Relaxed structures: P-3m1 MgBr2(0001) on P-3m1 Ba5Ta4O15(0001)

7 cells of MgBr2(0001) on 3 of Ba5Ta4O15(0001), with [5-4-10] along [1-100]; the film is strained by −1.1% and −1.1% in the plane and +1.1% along its normal. The learned potential PET-MAD placed the film on the substrate, for up to three pairs of terminations. DFT then relaxed up to 6 Å on each side of the interface, with the rest of the substrate held and the rest of the film rigid, and the same atoms of each slab alone.

The interface (30 Ba, 42 Br, 21 Mg, 90 O and 24 Ta atoms), relaxed in r2SCAN+rVV10:
207
Lattice="0 10.0095 0 -8.6685 -5.0047 0 0 0 53.76" pbc="T T F"
Ba -8.667 -1.664 6.68
Ba -2.888 -1.664 6.68
Ba -5.778 3.341 6.68
O -7.263 -4.183 6.992
O -5.778 -1.631 6.998
O -7.197 0.809 6.996
O -4.373 0.821 6.992
O -1.418 0.809 6.996
O -8.667 3.374 6.998
O -2.888 3.374 6.998
O -4.308 5.813 6.996
O -1.484 5.826 6.992
Ta -5.781 0.002 7.841
Ta -0.002 0.002 7.841
Ta -2.891 5.006 7.841
Ba -5.78 -3.336 9.009
Ba -2.891 1.669 9.009
Ba -0.002 6.674 9.009
O -7.253 -0.853 9.312
O -4.303 -0.851 9.309
O -5.78 1.703 9.312
O -0.001 1.703 9.312
O -7.193 4.154 9.309
O -4.363 4.152 9.312
O -1.414 4.154 9.309
O -2.891 6.708 9.312
O -1.474 9.156 9.312
Ta -2.889 -1.667 10.356
Ta -5.779 3.337 10.356
Ta 0 3.337 10.356
O -7.224 -2.502 11.58
O -4.334 -2.502 11.58
Ba -5.779 0 11.58
O -2.889 0 11.58
Ba 0 0 11.58
O -7.224 2.502 11.58
O -4.334 2.502 11.58
O -1.445 2.502 11.58
O -5.779 5.005 11.58
Ba -2.889 5.005 11.58
O 0 5.005 11.58
O -1.445 7.507 11.58
Ta -5.779 -3.337 12.803
Ta -2.889 1.668 12.803
Ta 0 6.673 12.803
O -7.21 -4.162 13.832
O -5.779 -1.685 13.832
O -7.238 0.842 13.832
O -4.32 0.842 13.832
O -1.459 0.842 13.832
O -2.889 3.32 13.832
O -4.348 5.847 13.832
O -1.431 5.847 13.832
O 0 8.325 13.832
Ba -2.889 -1.668 14.077
Ba -5.779 3.337 14.077
Ba 0 3.337 14.077
Ta -5.779 0 15.281
Ta 0 0 15.281
Ta -2.889 5.005 15.281
O -7.203 -0.822 16.137
O -4.355 -0.822 16.137
O -1.424 -0.822 16.137
O -5.779 1.644 16.137
O 0 1.644 16.137
O -7.245 4.183 16.137
O -4.313 4.183 16.137
O -1.466 4.183 16.137
O -2.889 6.649 16.137
Ba -5.779 -3.337 16.666
Ba -2.889 1.668 16.666
Ba 0 6.673 16.666
Ba -2.889 -1.668 18.276
Ba -5.779 3.337 18.276
Ba 0 3.337 18.276
O -7.245 -4.183 18.805
O -5.779 -1.644 18.805
O -7.203 0.822 18.805
O -4.355 0.822 18.805
O -1.424 0.822 18.805
O -2.889 3.361 18.805
O -4.313 5.827 18.805
O -1.466 5.827 18.805
O 0 8.365 18.805
Ta -5.779 0 19.661
Ta 0 0 19.661
Ta -2.889 5.005 19.661
Ba -5.779 -3.337 20.865
Ba -2.889 1.668 20.865
Ba 0 6.673 20.865
O -7.238 -0.842 21.11
O -4.32 -0.842 21.11
O -1.459 -0.842 21.11
O -5.779 1.684 21.11
O 0 1.685 21.11
O -7.21 4.162 21.11
O -4.348 4.163 21.11
O -1.431 4.162 21.11
O -2.889 6.689 21.11
Ta -2.889 -1.668 22.139
Ta -5.779 3.337 22.139
Ta 0 3.337 22.139
O -7.224 -2.502 23.362
O -4.334 -2.502 23.362
Ba -5.779 0 23.362
O -2.889 0 23.362
Ba 0 0 23.362
O -7.224 2.502 23.362
O -4.334 2.502 23.362
O -1.445 2.502 23.362
O -5.779 5.005 23.362
Ba -2.889 5.005 23.362
O 0 5.005 23.362
O -1.445 7.507 23.362
Ta -5.78 -3.336 24.575
Ta -2.889 1.669 24.574
Ta 0 6.672 24.575
O -5.831 -1.705 25.631
O -4.286 0.812 25.622
O -7.227 0.892 25.635
O -1.452 0.895 25.632
O -2.938 3.304 25.636
O -7.171 5.811 25.636
O -1.389 5.815 25.633
O -4.338 5.893 25.622
O -0.042 8.311 25.623
Ba -2.89 -1.669 25.909
Ba -5.779 3.337 25.929
Ba -0.001 3.337 25.94
Ta -5.779 0.015 27.093
Ta -8.655 4.994 27.093
Ta -2.903 5.001 27.094
O -4.454 -0.954 27.926
O -1.489 -0.674 27.927
O -4.401 4.371 27.949
O -2.728 6.631 27.933
O -8.492 -3.397 27.959
O -7.261 -0.651 27.962
O -5.575 1.626 27.95
O -7.365 4.015 27.959
O -1.585 4.049 27.962
Ba -5.767 -3.298 28.233
Ba -2.865 1.636 28.217
Ba -0.04 6.669 28.239
Br -8.537 -1.758 31.375
Br -4.831 -1.037 31.379
Br -1.099 -0.319 31.373
Br -7.28 1.818 31.428
Br -6.058 5.378 31.435
Br -2.344 6.097 31.378
Br -3.596 2.549 31.452
Mg -6.485 -2.45 32.913
Mg -1.489 1.816 32.914
Mg -7.739 3.963 32.931
Mg -0.293 5.373 32.908
Mg -2.755 8.255 32.866
Mg -5.227 1.077 32.951
Mg -3.981 4.706 32.957
Br -8.116 -3.9 34.446
Br -6.895 -0.326 34.45
Br -3.155 0.378 34.429
Br -5.652 3.249 34.438
Br -1.928 3.957 34.449
Br -4.405 6.846 34.432
Br -0.708 7.531 34.425
Br -8.536 -1.756 37.718
Br -4.821 -1.041 37.718
Br -1.106 -0.326 37.718
Br -7.298 1.819 37.718
Br -3.583 2.534 37.718
Br -6.059 5.394 37.718
Br -2.344 6.109 37.718
Mg -6.472 -2.471 39.231
Mg -5.234 1.104 39.231
Mg -1.519 1.819 39.231
Mg -7.711 3.964 39.231
Mg -3.996 4.679 39.231
Mg -0.28 5.394 39.231
Mg -2.757 8.254 39.231
Br -8.123 -3.901 40.744
Br -6.885 -0.326 40.744
Br -3.17 0.389 40.744
Br -5.647 3.249 40.744
Br -1.932 3.964 40.744
Br -4.408 6.824 40.744
Br -0.693 7.539 40.744
Br -8.531 -1.756 44.051
Br -4.816 -1.041 44.051
Br -1.101 -0.326 44.051
Br -7.292 1.819 44.051
Br -3.577 2.534 44.051
Br -6.054 5.393 44.051
Br -2.339 6.108 44.051
Mg -6.466 -2.469 45.564
Mg -5.228 1.106 45.564
Mg -1.513 1.821 45.564
Mg -7.704 3.966 45.564
Mg -3.989 4.681 45.564
Mg -0.274 5.396 45.564
Mg -2.751 8.255 45.564
Br -8.119 -3.902 47.083
Br -6.881 -0.327 47.083
Br -3.166 0.388 47.083
Br -5.642 3.248 47.083
Br -1.927 3.963 47.083
Br -4.404 6.823 47.083
Br -0.689 7.538 47.083

The strained slab of P-3m1 MgBr2(0001) alone (42 Br and 21 Mg atoms), relaxed in r2SCAN+rVV10:
63
Lattice="0 10.0095 0 -8.6685 -5.0047 0 0 0 28.8" pbc="T T F"
Br -8.534 -1.758 6.554
Br -4.819 -1.042 6.556
Br -1.103 -0.327 6.554
Br -7.298 1.817 6.557
Br -3.581 2.532 6.554
Br -6.058 5.392 6.554
Br -2.344 6.106 6.556
Mg -6.472 -2.47 8.073
Mg -5.234 1.104 8.073
Mg -1.518 1.819 8.073
Mg -7.71 3.964 8.073
Mg -3.996 4.678 8.074
Mg -0.282 5.392 8.075
Mg -2.756 8.254 8.073
Br -8.121 -3.904 9.585
Br -6.882 -0.328 9.585
Br -3.167 0.387 9.584
Br -5.645 3.246 9.587
Br -1.932 3.96 9.586
Br -4.405 6.822 9.583
Br -0.69 7.535 9.585
Br -8.531 -1.762 12.882
Br -4.816 -1.047 12.882
Br -1.101 -0.332 12.882
Br -7.293 1.813 12.882
Br -3.578 2.528 12.882
Br -6.055 5.388 12.882
Br -2.34 6.103 12.882
Mg -6.468 -2.477 14.395
Mg -5.229 1.098 14.395
Mg -1.514 1.813 14.395
Mg -7.706 3.958 14.395
Mg -3.991 4.673 14.395
Mg -0.276 5.388 14.395
Mg -2.752 8.247 14.395
Br -8.119 -3.907 15.908
Br -6.88 -0.332 15.908
Br -3.165 0.383 15.908
Br -5.642 3.243 15.908
Br -1.927 3.958 15.908
Br -4.404 6.818 15.908
Br -0.689 7.532 15.908
Br -8.526 -1.762 19.215
Br -4.811 -1.047 19.215
Br -1.096 -0.332 19.215
Br -7.288 1.813 19.215
Br -3.573 2.527 19.215
Br -6.049 5.387 19.215
Br -2.334 6.102 19.215
Mg -6.461 -2.475 20.727
Mg -5.223 1.1 20.727
Mg -1.508 1.815 20.727
Mg -7.7 3.96 20.727
Mg -3.985 4.675 20.727
Mg -0.27 5.389 20.727
Mg -2.746 8.249 20.727
Br -8.114 -3.908 22.246
Br -6.876 -0.333 22.246
Br -3.161 0.382 22.246
Br -5.638 3.242 22.246
Br -1.923 3.957 22.246
Br -4.399 6.817 22.246
Br -0.684 7.532 22.246
